Relaxed point defects in Lu2Hf2O7 (C2/m)

Each is one defect in a periodic cell, named by the atoms that it adds and removes. Nearby atoms may have rearranged, and its site needn't be the most stable one. Unless it was free, the lattice is the bulk crystal's, which may come from another functional.

One interstitial F atom (FHf30Lu30O105, charge -1), relaxed in r2SCAN:
166
Lattice="-12.6382 0 -5.4455 8.7477 0 -10.834 4.3738 -13.9471 -5.417" pbc="T T T"
Hf 1.842 -13.942 -19.512
Hf 4.956 -13.942 -18.428
Hf 1.55 -9.325 -18.424
O -0.628 -9.312 -17.732
O -1.867 -12.331 -17.351
O -1.895 -6.28 -17.384
O 4.935 -12.32 -17.336
O 1.538 -10.946 -17.329
O 1.529 -7.694 -17.344
Lu 9.717 -12.195 -16.256
Lu -0.487 -11.079 -16.26
Lu 6.318 -11.068 -16.252
Lu -0.502 -7.528 -16.291
Lu 2.908 -6.433 -16.261
Lu -3.891 -2.879 -16.27
Lu 2.924 -12.201 -16.213
O 0.895 -12.328 -15.163
O 7.707 -12.324 -15.173
O -2.509 -10.923 -15.192
O 4.3 -10.894 -15.201
O 11.094 -10.922 -15.176
O -2.511 -7.664 -15.2
O 4.306 -7.654 -15.154
O 0.881 -6.279 -15.193
O 0.885 -3.022 -15.196
O -2.512 -1.615 -15.189
O -0.357 -9.294 -14.814
O 6.458 -9.292 -14.793
O 3.042 -4.657 -14.814
O -3.758 -4.649 -14.811
Hf -2.529 -9.291 -14.113
Hf 4.273 -9.295 -14.086
Hf 11.076 -9.293 -14.094
Hf 0.871 -4.649 -14.109
O -4.374 -9.283 -13.561
O 2.419 -9.271 -13.56
O -0.975 -4.651 -13.558
O 5.834 -4.611 -13.579
O -4.384 -0.003 -13.563
O 9.232 -9.304 -13.533
Hf -6.227 -9.303 -13.03
Hf 0.575 -9.285 -13.005
Hf 7.382 -9.318 -12.987
Hf 3.99 -4.654 -13.015
Hf -2.821 -4.64 -13.006
Hf -6.237 -0.011 -13.017
O -1.599 -9.288 -12.304
O 5.211 -9.314 -12.285
O -4.994 -4.652 -12.306
O 1.811 -4.654 -12.307
O 8.599 -4.637 -12.294
O -1.595 0.001 -12.288
O 5.205 -0.01 -12.299
O -2.846 -12.321 -11.95
O 3.898 -12.264 -12.007
O -6.255 -7.664 -11.96
O 7.348 -10.97 -11.943
O -6.252 -10.91 -11.922
O 0.554 -10.914 -11.925
O 0.557 -7.657 -11.918
O 7.367 -7.689 -11.901
O -2.834 -6.272 -11.923
O 3.974 -6.277 -11.92
O -2.836 -3.013 -11.92
O 3.964 -3.027 -11.937
O -6.237 -1.637 -11.93
O 0.562 -1.618 -11.926
O 7.352 -1.645 -11.915
Lu -4.87 -12.194 -10.881
Lu 1.946 -12.187 -10.857
Lu -1.465 -11.067 -10.852
Lu -4.863 -6.429 -10.861
Lu 8.741 -12.19 -10.826
Lu 5.336 -11.134 -10.845
Lu 5.345 -7.552 -10.835
Lu -1.45 -7.521 -10.827
Lu 1.946 -6.407 -10.829
Lu 8.743 -6.407 -10.841
Lu -4.855 -2.885 -10.844
Lu 1.943 -2.884 -10.849
Lu -8.264 -1.791 -10.838
Lu -1.455 -1.754 -10.808
Lu 5.347 -1.775 -10.843
O -6.885 -12.317 -9.769
O -0.088 -12.321 -9.769
O -3.488 -10.936 -9.778
O -3.484 -7.683 -9.772
O 3.322 -7.691 -9.769
O -6.878 -6.304 -9.779
O 6.717 -6.275 -9.752
O -6.877 -3.052 -9.778
O -0.08 -3.071 -9.826
O 3.35 -1.653 -9.768
O 6.771 -12.298 -9.707
O 3.339 -10.971 -9.732
O -0.054 -6.282 -9.731
O 6.727 -3.024 -9.743
O -3.481 -1.634 -9.745
O -4.73 -13.944 -9.402
O -8.134 -9.302 -9.398
O -1.325 -9.302 -9.384
O 5.477 -9.319 -9.386
O -4.734 -4.669 -9.402
O 2.088 -4.64 -9.377
O -8.113 -0.007 -9.438
O 5.482 -0.011 -9.383
O -1.32 -0.009 -9.306
Hf -3.503 -9.311 -8.687
Hf 3.305 -9.322 -8.685
Hf -6.905 -4.677 -8.693
Hf 6.699 -4.65 -8.66
Hf -0.11 -4.631 -8.659
Hf -3.466 -0.007 -8.65
Hf 3.284 -0.023 -8.684
O 1.399 -0.067 -8.324
O -1.972 -4.747 -8.183
O -1.943 -13.942 -8.138
O -5.351 -9.311 -8.141
O 1.456 -9.306 -8.139
O -8.735 -4.715 -8.105
O 4.855 -4.62 -8.1
O -5.335 -0.007 -8.125
Hf -0.388 -9.293 -7.576
Hf -3.802 -4.688 -7.6
Hf -10.597 -4.63 -7.623
Hf 2.996 -4.601 -7.566
Hf -7.2 -0.004 -7.623
Hf -0.334 -0.107 -7.465
O -2.564 -9.297 -6.882
O 4.23 -9.3 -6.877
O -5.976 -4.677 -6.89
O 0.846 -4.623 -6.868
O -9.376 -0.004 -6.948
O 4.223 -0.007 -6.878
O -0.662 -1.964 -6.815
O -2.57 -0.016 -6.824
O 2.95 -2.924 -6.555
O 2.986 -12.329 -6.501
O -0.408 -10.925 -6.501
O -0.403 -7.667 -6.487
O -3.831 -6.316 -6.517
O 3.006 -6.229 -6.474
O -3.835 -3.07 -6.505
O -10.619 -3.047 -6.48
O -7.223 -1.629 -6.527
F 0.905 -0.43 -5.571
Lu -9.24 -1.758 -5.455
Lu -2.452 -1.805 -5.458
Lu 4.367 -11.071 -5.416
Lu -2.426 -7.527 -5.416
Lu 4.365 -7.533 -5.422
Lu 0.971 -6.364 -5.417
Lu -5.847 -2.893 -5.444
Lu 0.948 -2.72 -5.446
O -1.067 -6.213 -4.369
O -4.476 -1.633 -4.364
O 2.347 -7.661 -4.341
O -1.01 -2.906 -4.282
O 2.526 -1.864 -4.107
O 1.097 -4.611 -3.973
O -2.298 -0.007 -3.966
Hf -1.054 -4.586 -3.274
Hf 2.311 -0.072 -3.315
Hf -4.466 -0.007 -3.277
O 0.517 -0.043 -2.608
Hf -1.354 -0.018 -2.169
